Relaxed point defects in W (Im-3m)

Each is one defect in a periodic cell, named by the atoms that it adds and removes. Nearby atoms may have rearranged, and its site needn't be the most stable one. Unless it was free, the lattice is the bulk crystal's, which may come from another functional.

Sc in place of one W atom (ScW53), relaxed in r2SCAN:
54
Lattice="0 0 -9.5066 0 9.5066 0 9.5066 0 0" pbc="T T T"
Sc 0.004 0.003 -9.505
W 3.167 0.003 -9.505
W 6.349 0.003 -9.505
W 0.005 3.165 -9.505
W 3.177 3.175 -9.505
W 6.339 3.175 -9.505
W 0.005 6.347 -9.505
W 3.177 6.337 -9.505
W 6.339 6.337 -9.505
W 1.614 1.612 -7.896
W 4.758 1.587 -7.921
W 7.902 1.612 -7.896
W 1.589 4.756 -7.921
W 4.758 4.756 -7.924
W 7.927 4.756 -7.921
W 1.614 7.9 -7.896
W 4.758 7.925 -7.921
W 7.902 7.9 -7.896
W 0.005 0.003 -6.342
W 3.177 0.003 -6.332
W 6.339 0.003 -6.333
W 0.005 3.175 -6.333
W 3.172 3.17 -6.338
W 6.344 3.17 -6.338
W 0.005 6.337 -6.333
W 3.172 6.342 -6.338
W 6.344 6.342 -6.338
W 1.589 1.587 -4.752
W 4.758 1.584 -4.752
W 7.927 1.587 -4.752
W 1.586 4.756 -4.752
W 4.758 4.756 -4.751
W 7.931 4.756 -4.752
W 1.589 7.925 -4.752
W 4.758 7.928 -4.752
W 7.927 7.925 -4.752
W 0.005 0.003 -3.161
W 3.177 0.003 -3.171
W 6.339 0.003 -3.171
W 0.005 3.175 -3.171
W 3.172 3.17 -3.165
W 6.344 3.17 -3.165
W 0.005 6.337 -3.171
W 3.172 6.342 -3.165
W 6.344 6.342 -3.165
W 1.614 1.612 -1.608
W 4.758 1.587 -1.583
W 7.902 1.612 -1.608
W 1.589 4.756 -1.583
W 4.758 4.756 -1.579
W 7.927 4.756 -1.583
W 1.614 7.9 -1.608
W 4.758 7.925 -1.583
W 7.902 7.9 -1.608
